Relaxed structures from a DFT study of interstitial O in a stack of amorphous HfO2 and amorphous SiO2 between TiN(001) electrodes with 1.7 more O per nm²

They can include metastable forms and reference structures, such as a clean host or a free molecule. Learned potentials proposed many of the starting structures, and made any amorphous part.

A periodic cell (Hf35N65O122Si24Ti65), relaxed in r2SCAN:
311
Lattice="10.79 0 0 0 10.79 0 -0.2897 2.055 31.5144" pbc="T T T"
N 10.609 1.185 0
N 5.585 4.46 0.032
N 0.612 7.764 0.011
N 8.906 9.444 0.038
N 2.295 10.261 0.041
N 6.435 0.334 0.056
N 3.982 1.988 0.052
N 8.11 2.782 0.109
Ti 3.539 4.055 0.149
N 9.748 5.321 0.073
Ti 1.053 5.739 0.144
N 7.238 6.923 0.083
Ti 2.702 8.185 0.148
N 4.734 8.592 0.076
Ti 4.353 10.674 0.083
Ti 6.016 2.375 0.17
Ti 5.167 6.533 0.153
N 8.532 0.73 2.106
Ti 10.598 1.145 2.075
N 1.866 1.562 2.082
Ti 3.917 1.958 2.136
N 6.036 2.384 2.135
Ti 8.169 2.796 2.13
N 10.183 3.223 2.098
Ti 1.425 3.586 2.133
N 3.532 4.047 2.13
N 7.688 4.869 2.115
Ti 9.725 5.297 2.124
N 1.031 5.71 2.118
Ti 3.108 6.118 2.137
N 5.199 6.542 2.131
Ti 7.308 6.964 2.139
N 9.34 7.374 2.104
Ti 0.565 7.806 2.14
N 2.689 8.206 2.115
N 6.865 9.029 2.098
Ti 8.93 9.45 2.116
N 0.204 9.87 2.075
Ti 2.257 10.318 2.13
N 4.369 10.691 2.12
Ti 6.477 0.308 2.154
Ti 5.653 4.468 2.168
Ti 4.806 8.632 2.159
N 6.459 0.309 4.25
N 10.601 1.152 4.239
Ti 6.043 2.382 4.234
N 1.458 3.638 4.244
Ti 3.532 4.056 4.234
N 9.763 5.296 4.247
Ti 1.051 5.723 4.212
Ti 5.196 6.543 4.236
N 0.632 7.796 4.235
Ti 2.707 8.201 4.234
N 4.798 8.617 4.247
Ti 6.881 9.037 4.237
N 8.943 9.446 4.237
Ti 0.217 9.868 4.234
N 2.292 10.287 4.238
Ti 4.375 10.699 4.235
Ti 8.534 0.736 4.305
Ti 1.876 1.567 4.284
N 3.949 1.98 4.255
N 8.116 2.8 4.255
Ti 10.177 3.217 4.295
N 5.621 4.465 4.251
Ti 7.704 4.869 4.284
N 3.123 6.132 4.254
N 7.285 6.952 4.257
Ti 9.352 7.367 4.293
N 6.04 2.384 6.349
N 3.535 4.07 6.347
Ti 5.62 4.478 6.333
N 5.214 6.545 6.348
Ti 0.638 7.804 6.334
N 2.727 8.215 6.348
Ti 4.827 8.613 6.332
Ti 2.3 10.292 6.341
Ti 6.476 11.076 6.344
N 8.54 0.722 6.386
Ti 10.617 1.131 6.385
N 1.88 1.577 6.378
Ti 3.951 2.005 6.405
Ti 8.11 2.806 6.388
N 10.18 3.218 6.413
Ti 1.446 3.656 6.359
N 7.701 4.873 6.391
Ti 9.777 5.303 6.357
N 1.054 5.73 6.372
Ti 3.14 6.135 6.381
Ti 7.289 6.95 6.389
N 9.366 7.365 6.408
N 6.89 9.025 6.411
Ti 8.955 9.429 6.354
N 0.237 9.865 6.394
N 4.386 10.697 6.367
Ti 1.849 1.6 8.431
Ti 6.031 2.387 8.427
Ti 3.508 4.149 8.42
N 5.603 4.47 8.37
N 9.788 5.281 8.439
Ti 5.213 6.552 8.433
N 0.66 7.806 8.448
Ti 2.734 8.233 8.45
N 4.846 8.642 8.405
N 8.988 9.423 8.435
N 2.344 10.307 8.43
Ti 4.418 10.631 8.379
Ti 8.534 0.665 8.458
N 3.942 1.994 8.516
Ti 10.198 3.272 8.483
N 1.441 3.692 8.466
Ti 7.692 4.812 8.485
Ti 1.043 5.767 8.492
Ti 9.422 7.36 8.514
Ti 0.282 9.818 8.527
N 6.45 11.077 8.46
N 10.632 1.131 8.564
N 8.112 2.773 8.601
N 3.147 6.172 8.563
N 7.299 6.93 8.566
Ti 6.895 9.078 8.611
O 5.958 2.489 10.411
O 2.938 8.251 10.383
O 7.662 4.759 10.515
O 5.27 6.465 10.46
O 0.578 9.961 10.528
O 8.604 11.442 10.457
O 1.782 2.001 10.632
O 3.259 4.178 10.588
O 1.133 5.905 10.617
O 9.299 7.117 10.561
O 7.165 8.896 10.608
Hf 3.935 2.189 10.659
O 10.17 3.051 10.699
Hf 7.263 6.767 10.803
Hf 7.88 2.69 10.958
Hf 3.374 6.377 11.034
Hf -0.083 1.008 11.123
O 4.028 10.934 11.171
Hf 1.148 4.007 11.438
Hf 2.357 9.755 11.65
Hf 10.585 7.038 12.086
Hf 7.923 10.108 12.097
O 6.84 1.076 12.428
O 1.534 8.049 12.465
O 4.278 2.355 12.614
O 1.245 11.226 12.64
O 9.401 1.023 12.659
O 10.533 5.059 12.683
O 2.557 5.376 12.721
O 9.39 8.733 12.735
O 4.086 7.434 12.794
O 8.012 3.385 12.868
O 7.091 6.655 12.883
O 6.098 9.442 13.05
Hf 4.952 11.226 13.193
O 5.182 4.731 13.346
O 1.44 3.17 13.423
O 3.258 10.083 13.65
Hf 3.495 3.807 13.848
Hf 7.055 4.801 13.897
Hf 5.662 7.7 14.034
Hf 8.096 1.687 14.148
Hf 2.386 7.031 14.052
O -0.002 7.156 14.217
O 8.256 10.374 14.359
Hf -0.049 4.326 14.621
Hf 1.903 11.468 14.552
O 3.645 1.792 14.793
Hf 9.714 8.823 14.776
O 6.045 11.599 14.893
O 9.822 2.569 14.973
O 8.824 5.244 15.092
O 0.215 10.399 15.093
O 1.777 5.428 15.186
O 6.911 3.173 15.307
O 4.084 6.977 15.295
O 6.411 6.032 15.479
O 7.831 8.154 15.458
O 4.153 4.065 15.74
O 5.352 9.098 15.685
O 1.898 8.076 15.784
Hf 7.075 10.151 16.143
O 1.236 1.868 16.187
Hf 5.087 2.21 16.168
O 8.217 1.24 16.276
O 2.832 10.702 16.42
Hf 8.136 6.449 16.586
Hf 3.575 8.88 16.588
Hf 10.229 11.705 16.559
O 0.06 4.715 16.713
Hf 4.866 5.63 16.848
O 9.996 7.46 16.782
Hf 1.018 6.558 16.874
O 9.15 9.88 16.9
Hf 7.902 2.992 17.34
O 6.067 11.574 17.42
O 6.012 3.818 17.486
O 3.939 7.196 17.847
O 3.95 2.215 17.919
Hf 2.158 1.321 17.951
O 9.781 2.429 17.953
O 8.528 4.854 18.006
O 6.492 6.613 17.991
O 6.787 9.339 18.149
O 0.508 10.825 18.124
O 1.173 8.249 18.287
Hf 0.208 3.916 18.523
Hf 10.026 8.963 18.454
O 4.038 4.823 18.557
O 3.906 9.457 18.641
O 1.434 5.601 18.65
Hf 5.467 8.044 19.045
O 7.244 2.261 19.111
O 8.942 7.426 19.215
Hf 5.196 3.285 19.265
Hf 6.777 11.064 19.291
Hf 2.133 9.226 19.742
Hf 8.41 5.684 19.917
O 8.752 10.467 19.903
O 2.463 11.413 19.977
Hf 2.913 5.744 20.051
O 5.087 12.092 20.125
O 6.654 4.604 20.308
O 10.06 4.5 20.43
O 0.152 9.339 20.42
O 5.172 6.733 20.624
O 2.714 7.642 20.595
O 6.132 9.419 20.595
O 4.287 4.341 20.928
Si 3.729 11.709 20.945
Si 9.76 10.183 21.17
Si 5.553 5.312 21.306
O 1.613 5.037 21.383
O 3.978 10.265 21.662
O 8.094 6.175 21.818
Si 0.191 4.502 21.861
O 10.439 11.458 21.876
O 3.567 2.105 22.019
Si 5.526 9.833 22.036
O 9.072 9.276 22.324
O 0.311 3.028 22.485
O 6.374 11.145 22.503
O 5.672 5.276 22.897
O 10.213 5.358 22.99
Si 0.312 1.542 23.066
O 5.513 8.755 23.224
Si 8.717 5.929 23.29
O 1.827 11.871 23.448
O 6.402 2.801 23.455
Si 3.232 1.861 23.601
O 0.462 8.47 23.593
Si 9.633 8.693 23.741
Si 6.096 12.05 23.842
Si 6.322 4.32 24.039
O 3.041 9.155 24.009
O 8.865 7.325 24.082
O 7.823 4.913 24.207
O 4.508 11.827 24.189
O 3.105 3.174 24.529
Si 4.49 8.578 24.464
O 10.315 12.116 24.457
Si 1.609 8.832 24.692
O 4.252 7.018 24.814
O 9.41 9.734 24.951
O 7.016 11.538 25.032
O 5.362 4.279 25.35
O 1.124 10.147 25.48
Si 10.455 10.856 25.496
O 1.834 7.595 25.72
Si 3.823 3.928 25.792
O 5.012 9.241 25.852
O 2.934 5.235 26.116
Si 3.205 6.797 26.056
Si 7.115 11.623 26.657
O 7.847 2.238 26.964
O 10.229 11.344 26.987
O 7.817 10.245 27.139
O 3.785 3.148 27.193
O 5.592 11.761 27.199
O 3.897 7.431 27.392
Si 4.852 8.758 27.42
O 8.216 4.84 27.594
O 8.653 7.533 27.59
O 1.706 12.473 27.636
O 10.181 3.029 27.794
Si 8.584 3.292 27.963
Si 0.124 12.39 28.023
O 6.277 8.474 28.095
Si 7.866 8.908 28.085
O 4.151 9.923 28.325
Si 2.835 2.573 28.385
Si 8.543 6.162 28.517
Si 4.996 11.302 28.632
O 3.928 12.418 29.237
O 2.101 3.551 29.414
O 9.821 5.693 29.426
O 8.642 9.318 29.446
O 8.126 2.946 29.472
O -0.056 11.858 29.513
O 7.363 6.548 29.564
O 6.249 11.088 29.587
Ti 9.937 5.323 31.247
Ti 8.985 9.396 31.245
Ti 8.202 2.815 31.288
Ti 1.652 3.626 31.28
Ti 7.341 6.892 31.377
Ti 6.552 11.109 31.443
Ti -0.08 11.881 31.354
N 1.181 5.69 31.502
N 2.823 8.18 31.502

A periodic cell (Hf35N65O123Si24Ti65), relaxed in HSE06:
312
Lattice="10.79 0 0 0 10.79 0 -0.2897 2.055 31.5144" pbc="T T T"
N 10.626 1.198 0.037
N 1.468 3.618 0.035
N 0.604 7.762 0.049
N 6.426 0.328 0.085
N 3.967 1.982 0.095
N 5.576 4.462 0.07
N 9.739 5.335 0.126
N 7.236 6.902 0.148
N 4.717 8.586 0.126
N 8.893 9.434 0.076
N 2.288 10.269 0.08
Ti 4.336 10.67 0.146
Ti 6.018 2.343 0.218
N 8.087 2.788 0.158
Ti 3.529 4.059 0.197
Ti 1.082 5.766 0.195
Ti 5.104 6.539 0.199
Ti 2.693 8.168 0.192
N 8.524 0.732 2.127
Ti 10.616 1.119 2.111
N 1.856 1.559 2.106
N 10.175 3.224 2.106
N 7.684 4.856 2.135
N 1.018 5.706 2.147
Ti 3.1 6.091 2.125
N 9.337 7.378 2.125
N 2.678 8.202 2.133
N 6.855 9.031 2.102
N 0.191 9.866 2.076
N 4.372 10.686 2.143
Ti 6.452 0.32 2.189
Ti 3.865 1.964 2.156
N 6.027 2.384 2.157
Ti 8.208 2.796 2.154
Ti 1.41 3.55 2.182
N 3.526 4.042 2.161
Ti 5.666 4.471 2.21
Ti 9.691 5.32 2.152
N 5.192 6.536 2.16
Ti 7.305 6.958 2.152
Ti 0.546 7.83 2.191
Ti 4.83 8.614 2.21
Ti 8.89 9.428 2.157
Ti 2.27 10.356 2.162
N 10.598 1.153 4.245
Ti 6.047 2.344 4.242
N 8.111 2.804 4.244
N 1.458 3.64 4.247
Ti 3.534 4.069 4.229
N 9.759 5.286 4.247
Ti 1.094 5.756 4.211
Ti 5.136 6.554 4.243
N 0.62 7.793 4.236
Ti 6.884 9.06 4.226
N 8.948 9.447 4.245
Ti 0.202 9.838 4.193
N 2.284 10.28 4.248
Ti 4.389 10.704 4.22
N 6.453 0.292 4.26
Ti 1.878 1.561 4.333
N 3.941 1.975 4.258
Ti 10.166 3.242 4.302
N 5.604 4.462 4.263
Ti 7.668 4.824 4.301
N 3.125 6.132 4.268
N 7.28 6.948 4.261
Ti 9.381 7.334 4.34
Ti 2.676 8.173 4.271
N 4.783 8.62 4.255
Ti 8.496 0.769 4.351
N 6.04 2.379 6.343
Ti 1.426 3.606 6.322
N 3.533 4.067 6.332
Ti 5.636 4.504 6.305
Ti 9.753 5.325 6.328
N 5.207 6.543 6.336
Ti 0.639 7.829 6.291
N 2.729 8.213 6.343
Ti 4.849 8.593 6.297
Ti 8.93 9.395 6.337
Ti 2.279 10.344 6.315
Ti 6.486 11.074 6.318
N 8.543 0.712 6.377
Ti 10.634 1.111 6.375
N 1.875 1.582 6.378
Ti 3.923 2.03 6.418
Ti 8.12 2.81 6.378
N 10.171 3.219 6.421
N 7.699 4.873 6.395
N 1.047 5.732 6.367
Ti 3.17 6.1 6.421
Ti 7.258 6.941 6.387
N 9.36 7.361 6.416
N 6.89 9.027 6.417
N 0.227 9.857 6.404
N 4.384 10.695 6.365
N 5.6 4.472 8.345
Ti 4.452 10.624 8.334
Ti 8.505 0.697 8.412
Ti 1.86 1.578 8.388
Ti 6.022 2.35 8.404
N 1.437 3.693 8.438
Ti 3.513 4.149 8.394
N 9.783 5.269 8.422
Ti 5.181 6.564 8.405
N 0.658 7.815 8.427
Ti 2.694 8.243 8.409
N 4.856 8.646 8.37
N 8.999 9.423 8.413
N 2.346 10.311 8.386
N 6.444 11.07 8.444
N 10.645 1.119 8.534
N 3.938 1.982 8.504
Ti 10.206 3.325 8.457
Ti 7.657 4.758 8.455
Ti 1.078 5.777 8.457
N 7.296 6.926 8.536
Ti 9.457 7.327 8.466
Ti 0.233 9.797 8.541
N 8.122 2.775 8.587
N 3.147 6.183 8.576
Ti 6.908 9.111 8.619
O 2.927 8.281 10.336
O 5.963 2.474 10.37
O 5.27 6.479 10.43
O 8.607 11.445 10.421
O 7.651 4.751 10.47
O 9.303 7.113 10.528
O 0.578 9.972 10.486
O 1.78 2.012 10.618
Hf 3.93 2.204 10.634
O 3.256 4.185 10.555
O 1.122 5.907 10.584
O 7.172 8.9 10.558
O 10.175 3.057 10.659
Hf 7.267 6.75 10.749
Hf 7.879 2.68 10.933
Hf 3.364 6.395 10.969
Hf -0.08 1.024 11.087
O 4.019 10.955 11.174
Hf 1.162 4.017 11.414
Hf 2.362 9.76 11.638
Hf 10.581 7.038 12.058
Hf 7.93 10.115 12.067
O 6.846 1.075 12.398
O 1.529 8.047 12.426
O 9.386 1.041 12.614
O 4.313 2.392 12.585
O 1.241 11.219 12.624
O 10.539 5.068 12.661
O 2.577 5.384 12.671
O 4.074 7.472 12.738
O 9.392 8.729 12.708
O 7.973 3.394 12.844
O 7.097 6.651 12.852
O 6.106 9.449 13
Hf 4.958 11.241 13.16
O 1.457 3.198 13.392
O 5.183 4.79 13.39
O 3.264 10.09 13.629
Hf 3.505 3.817 13.829
Hf 7.066 4.817 13.905
Hf 2.41 7.027 14.004
Hf 5.653 7.695 13.97
Hf 8.09 1.699 14.117
O 0.02 7.163 14.207
O 8.27 10.379 14.329
Hf 1.922 11.445 14.547
Hf -0.038 4.339 14.595
O 3.66 1.779 14.746
Hf 9.723 8.833 14.745
O 9.831 2.575 14.92
O 6.06 11.603 14.858
O 8.819 5.254 15.078
O 1.801 5.425 15.145
O 0.227 10.396 15.082
O 4.112 6.936 15.226
O 6.905 3.182 15.305
O 6.454 6.055 15.516
O 7.873 8.153 15.458
O 5.373 9.093 15.608
O 4.154 4.033 15.736
O 1.964 8.092 15.734
Hf 7.089 10.143 16.112
O 8.208 1.257 16.233
O 1.254 1.875 16.175
Hf 5.083 2.175 16.152
O 2.868 10.712 16.434
Hf 10.22 11.723 16.512
Hf 8.197 6.469 16.592
Hf 3.627 8.888 16.564
O 0.005 4.816 16.65
O 10.037 7.544 16.749
Hf 4.903 5.59 16.809
Hf 1.021 6.6 16.791
O 9.132 9.919 16.908
Hf 7.901 2.992 17.313
O 6.072 11.511 17.382
O 6.016 3.822 17.5
O 4.113 7.216 17.748
Hf 2.142 1.351 17.946
O 3.995 2.173 17.898
O 9.785 2.464 17.859
O 8.61 4.837 18.078
O 6.629 6.522 18.087
O 6.763 9.287 18.134
O 0.475 10.88 18.085
O 1.275 8.316 18.252
Hf 10.092 9.015 18.435
Hf -0.039 4.088 18.545
O 3.983 4.803 18.52
O 1.282 5.739 18.611
O 3.942 9.437 18.628
O 1.499 2.977 18.923
O 7.25 2.203 19.04
Hf 5.496 8.006 19.073
O 8.988 7.471 19.175
Hf 5.191 3.28 19.261
Hf 6.794 11.027 19.258
Hf 2.26 9.136 19.757
Hf 8.115 5.864 19.897
O 8.811 10.412 19.886
Hf 2.744 5.59 19.99
O 2.518 11.295 19.952
O 5.11 12.077 20.113
O 6.645 4.369 20.416
O 9.875 4.643 20.428
O 3.086 7.489 20.417
O 0.247 9.315 20.409
O 5.811 6.72 20.627
O 6.141 9.459 20.608
O 4.259 4.488 20.909
Si 3.754 11.672 20.925
Si 9.823 10.13 21.154
Si 5.625 5.275 21.343
O 1.455 5.057 21.377
O 3.999 10.252 21.686
Si 0.017 4.532 21.827
O 8.059 6.151 21.864
O 10.465 11.401 21.885
O 3.582 2.107 21.962
Si 5.553 9.841 22.063
O 9.133 9.215 22.296
O 0.123 3.025 22.379
O 6.38 11.148 22.56
O 5.625 5.225 22.936
Si 0.265 1.579 23.032
O 10.16 5.348 23.053
O 5.512 8.754 23.244
Si 8.676 5.938 23.332
O 1.801 11.994 23.411
O 6.421 2.802 23.533
Si 3.231 1.923 23.557
O 0.473 8.423 23.634
Si 9.648 8.679 23.746
Si 6.084 12.055 23.89
O 3.039 9.139 24.013
Si 6.303 4.322 24.099
O 8.841 7.343 24.107
O 4.48 11.87 24.175
O 7.78 4.953 24.275
O 10.304 12.145 24.443
O 3.122 3.236 24.488
Si 4.487 8.572 24.482
Si 1.613 8.836 24.716
O 4.243 7.017 24.84
O 9.425 9.759 24.921
O 6.98 11.53 25.091
O 5.346 4.285 25.408
O 1.133 10.185 25.441
Si 10.46 10.885 25.474
Si 3.798 3.94 25.803
O 1.85 7.635 25.781
O 4.992 9.236 25.873
O 2.917 5.247 26.144
Si 3.207 6.806 26.09
Si 7.114 11.614 26.71
O 7.84 2.228 27.028
O 10.239 11.344 26.976
O 3.725 3.125 27.182
O 7.832 10.242 27.188
O 5.597 11.746 27.258
O 3.915 7.419 27.423
Si 4.857 8.751 27.442
O 8.229 4.833 27.661
O 8.665 7.524 27.654
O 1.688 12.437 27.698
O 10.173 3.001 27.851
Si 8.582 3.282 28.023
O 6.285 8.468 28.103
Si 7.87 8.899 28.127
Si 0.105 12.355 28.067
Si 2.822 2.55 28.406
O 4.156 9.905 28.357
Si 8.548 6.156 28.581
Si 4.989 11.286 28.679
O 3.922 12.412 29.257
O 2.103 3.537 29.443
O 8.124 2.95 29.533
O 9.816 5.696 29.504
O 8.624 9.305 29.502
O 7.359 6.545 29.616
O -0.084 11.824 29.555
O 6.224 11.073 29.65
Ti 8.187 2.816 31.337
Ti 1.638 3.618 31.273
Ti 9.948 5.325 31.312
Ti 8.99 9.378 31.281
Ti 7.299 6.87 31.415
Ti -0.091 11.86 31.403
N 2.82 8.183 31.488
Ti 6.555 11.156 31.489

A periodic cell (Hf35N65O122Si24Ti65), relaxed in HSE06:
311
Lattice="10.79 0 0 0 10.79 0 -0.2897 2.055 31.5144" pbc="T T T"
N 10.631 1.203 0.037
N 1.472 3.622 0.034
N 0.609 7.766 0.048
N 6.429 0.332 0.083
N 3.972 1.986 0.097
N 5.58 4.466 0.069
N 9.743 5.34 0.124
N 7.24 6.905 0.146
N 4.722 8.59 0.125
N 8.898 9.438 0.074
N 2.294 10.274 0.082
Ti 4.34 10.672 0.146
Ti 6.022 2.347 0.218
N 8.09 2.791 0.158
Ti 3.532 4.064 0.197
Ti 1.085 5.769 0.194
Ti 5.11 6.543 0.199
Ti 2.697 8.17 0.192
N 8.528 0.736 2.126
Ti 10.62 1.123 2.111
N 1.86 1.563 2.106
N 10.179 3.228 2.105
N 7.687 4.859 2.134
N 1.022 5.71 2.147
Ti 3.103 6.096 2.125
N 9.341 7.382 2.123
N 2.682 8.206 2.133
N 6.859 9.035 2.101
N 0.195 9.871 2.075
N 4.377 10.69 2.143
Ti 6.456 0.324 2.189
Ti 3.869 1.968 2.157
N 6.031 2.387 2.157
Ti 8.212 2.801 2.154
Ti 1.415 3.555 2.182
N 3.53 4.046 2.161
Ti 5.668 4.473 2.209
Ti 9.695 5.325 2.151
N 5.196 6.539 2.159
Ti 7.309 6.962 2.152
Ti 0.549 7.833 2.19
Ti 4.834 8.618 2.209
Ti 8.894 9.431 2.156
Ti 2.276 10.359 2.162
N 10.601 1.157 4.245
Ti 6.051 2.349 4.243
N 8.113 2.807 4.243
N 1.461 3.644 4.248
Ti 3.537 4.073 4.228
N 9.761 5.29 4.247
Ti 1.097 5.758 4.212
Ti 5.139 6.557 4.243
N 0.624 7.796 4.236
Ti 6.887 9.064 4.226
N 8.951 9.45 4.244
Ti 0.206 9.842 4.192
N 2.287 10.283 4.248
Ti 4.391 10.706 4.219
N 6.456 0.296 4.259
Ti 8.5 0.772 4.349
Ti 1.88 1.565 4.334
N 3.944 1.979 4.258
Ti 10.169 3.245 4.302
N 5.607 4.466 4.263
Ti 7.671 4.826 4.3
N 3.128 6.135 4.267
N 7.283 6.952 4.261
Ti 9.383 7.338 4.339
Ti 2.68 8.176 4.27
N 4.787 8.622 4.254
N 6.042 2.382 6.343
Ti 1.429 3.609 6.322
N 3.535 4.07 6.332
Ti 5.637 4.508 6.305
Ti 9.756 5.329 6.328
N 5.21 6.547 6.337
Ti 0.64 7.832 6.29
N 2.731 8.216 6.343
Ti 4.851 8.596 6.295
Ti 8.932 9.397 6.336
Ti 2.282 10.346 6.315
Ti 6.487 11.077 6.317
N 8.544 0.716 6.376
Ti 10.636 1.113 6.375
N 1.877 1.585 6.378
Ti 3.925 2.032 6.417
Ti 8.121 2.814 6.378
N 10.173 3.222 6.42
N 7.7 4.876 6.395
N 1.049 5.735 6.366
Ti 3.17 6.102 6.42
Ti 7.262 6.944 6.385
N 9.362 7.364 6.415
N 6.892 9.03 6.416
N 0.229 9.86 6.403
N 4.386 10.697 6.365
N 5.601 4.476 8.345
Ti 4.454 10.626 8.335
Ti 8.506 0.699 8.411
Ti 1.861 1.582 8.388
Ti 6.024 2.353 8.402
N 1.439 3.696 8.44
Ti 3.514 4.155 8.396
N 9.785 5.272 8.422
Ti 5.179 6.567 8.407
N 0.66 7.817 8.425
Ti 2.699 8.242 8.409
N 4.857 8.648 8.368
N 9 9.426 8.413
N 2.349 10.313 8.386
N 6.445 11.073 8.442
N 10.645 1.121 8.535
N 3.939 1.985 8.502
Ti 10.206 3.329 8.456
Ti 7.657 4.765 8.456
Ti 1.083 5.78 8.455
N 7.295 6.929 8.536
Ti 9.456 7.329 8.467
Ti 0.235 9.797 8.539
N 8.122 2.78 8.586
N 3.149 6.184 8.575
Ti 6.91 9.113 8.617
O 2.942 8.282 10.335
O 5.963 2.476 10.37
O 5.267 6.484 10.431
O 8.601 11.453 10.42
O 7.649 4.757 10.471
O 9.298 7.115 10.523
O 0.577 9.966 10.481
O 1.782 2.007 10.607
Hf 3.93 2.201 10.63
O 3.255 4.188 10.568
O 1.132 5.913 10.583
O 7.167 8.904 10.559
O 10.177 3.058 10.655
Hf 7.263 6.759 10.755
Hf 7.877 2.689 10.928
Hf 3.366 6.403 10.992
Hf -0.082 1.021 11.074
O 4.026 10.953 11.165
Hf 1.161 4.019 11.407
Hf 2.369 9.765 11.627
Hf 10.589 7.043 12.044
Hf 7.927 10.12 12.069
O 6.846 1.08 12.412
O 1.547 8.044 12.413
O 9.396 1.02 12.611
O 4.303 2.374 12.583
O 10.546 5.072 12.649
O 1.241 11.219 12.608
O 2.572 5.394 12.691
O 9.383 8.732 12.699
O 8.003 3.392 12.84
O 4.081 7.458 12.766
O 7.087 6.654 12.852
O 6.101 9.451 13.012
Hf 4.962 11.242 13.169
O 5.194 4.751 13.349
O 1.459 3.195 13.38
O 3.262 10.091 13.62
Hf 3.508 3.815 13.812
Hf 7.067 4.808 13.891
Hf 2.385 7.039 14.021
Hf 5.662 7.706 13.993
Hf 8.122 1.698 14.115
O 0.022 7.187 14.17
O 8.256 10.371 14.325
Hf 1.915 11.454 14.526
Hf -0.044 4.334 14.585
Hf 9.71 8.823 14.735
O 3.648 1.799 14.752
O 9.866 2.564 14.907
O 6.043 11.603 14.884
O 8.842 5.268 15.054
O 0.217 10.391 15.071
O 1.769 5.44 15.158
O 6.925 3.173 15.3
O 4.096 6.982 15.264
O 6.43 6.037 15.477
O 7.851 8.161 15.46
O 4.158 4.069 15.718
O 5.372 9.106 15.656
O 1.917 8.064 15.774
Hf 5.087 2.228 16.141
Hf 7.092 10.167 16.121
O 8.265 1.242 16.201
O 1.254 1.845 16.171
O 2.859 10.698 16.388
Hf 10.252 11.697 16.536
Hf 8.155 6.44 16.577
Hf 3.597 8.871 16.556
O 0.058 4.713 16.687
O 10.01 7.464 16.749
Hf 4.885 5.627 16.833
Hf 1.023 6.549 16.853
O 9.143 9.894 16.909
Hf 7.863 2.914 17.365
O 6.196 11.685 17.412
O 6.003 3.812 17.482
O 3.977 7.203 17.813
Hf 2.174 1.303 17.934
O 3.967 2.196 17.898
O 9.766 2.404 17.93
O 8.511 4.811 17.984
O 6.509 6.62 17.997
O 6.733 9.386 18.142
O 0.534 10.801 18.102
O 1.163 8.223 18.278
Hf 10.029 8.946 18.434
Hf 0.196 3.898 18.489
O 4.038 4.831 18.547
O 1.425 5.577 18.627
O 3.884 9.446 18.622
Hf 5.462 8.045 19.041
O 7.242 2.279 19.183
O 8.94 7.396 19.16
Hf 5.186 3.286 19.26
Hf 6.787 11.075 19.32
Hf 2.123 9.214 19.719
Hf 8.384 5.666 19.884
O 8.741 10.473 19.928
Hf 2.889 5.723 20.041
O 2.472 11.397 19.972
O 5.077 12.088 20.125
O 6.628 4.608 20.299
O 10.04 4.487 20.401
O 0.137 9.329 20.396
O 5.166 6.737 20.623
O 2.704 7.625 20.562
O 6.123 9.429 20.609
O 4.271 4.345 20.918
Si 3.727 11.7 20.951
Si 9.769 10.178 21.173
Si 5.536 5.315 21.3
O 1.584 5.011 21.362
O 3.979 10.268 21.681
Si 0.16 4.487 21.836
O 8.078 6.17 21.789
O 10.468 11.442 21.875
O 3.563 2.097 22.023
Si 5.523 9.835 22.055
O 9.099 9.279 22.338
O 0.267 3.021 22.48
O 6.374 11.137 22.541
O 5.654 5.255 22.888
O 10.19 5.354 22.959
Si 0.304 1.54 23.072
O 5.502 8.754 23.239
Si 8.7 5.931 23.261
O 6.409 2.795 23.48
O 1.821 11.901 23.466
Si 3.233 1.873 23.607
O 0.467 8.448 23.624
Si 9.642 8.685 23.755
Si 6.097 12.048 23.875
Si 6.314 4.319 24.039
O 3.037 9.145 24.032
O 8.858 7.321 24.06
O 7.808 4.926 24.189
O 4.506 11.841 24.203
O 3.11 3.184 24.537
Si 4.487 8.572 24.483
O 10.307 12.093 24.457
Si 1.61 8.822 24.719
O 4.25 7.015 24.833
O 9.419 9.718 24.971
O 7.007 11.551 25.077
O 5.358 4.281 25.354
O 1.127 10.143 25.493
Si 10.459 10.849 25.511
Si 3.824 3.928 25.805
O 1.842 7.595 25.755
O 5.008 9.232 25.87
O 2.94 5.235 26.137
Si 3.212 6.795 26.08
Si 7.121 11.62 26.703
O 7.846 2.233 27.028
O 10.243 11.344 27.001
O 3.772 3.141 27.203
O 7.83 10.245 27.184
O 5.603 11.747 27.248
O 3.909 7.424 27.411
Si 4.86 8.751 27.437
O 8.232 4.838 27.659
O 8.668 7.528 27.653
O 1.7 12.466 27.68
O 10.179 3.011 27.847
Si 8.588 3.287 28.023
O 6.287 8.466 28.102
Si 7.871 8.903 28.125
Si 0.121 12.371 28.07
O 4.161 9.908 28.349
Si 2.84 2.561 28.405
Si 8.552 6.16 28.581
Si 4.995 11.287 28.672
O 3.926 12.408 29.256
O 2.117 3.544 29.444
O 8.132 2.955 29.532
O 9.819 5.699 29.503
O 8.627 9.311 29.499
O 7.363 6.548 29.616
O 6.229 11.076 29.645
O -0.056 11.843 29.559
Ti 8.193 2.819 31.338
Ti 1.644 3.623 31.272
Ti 9.954 5.328 31.313
Ti 8.993 9.383 31.279
Ti 7.303 6.874 31.416
Ti -0.083 11.867 31.408
N 2.824 8.187 31.488
Ti 6.558 11.16 31.487
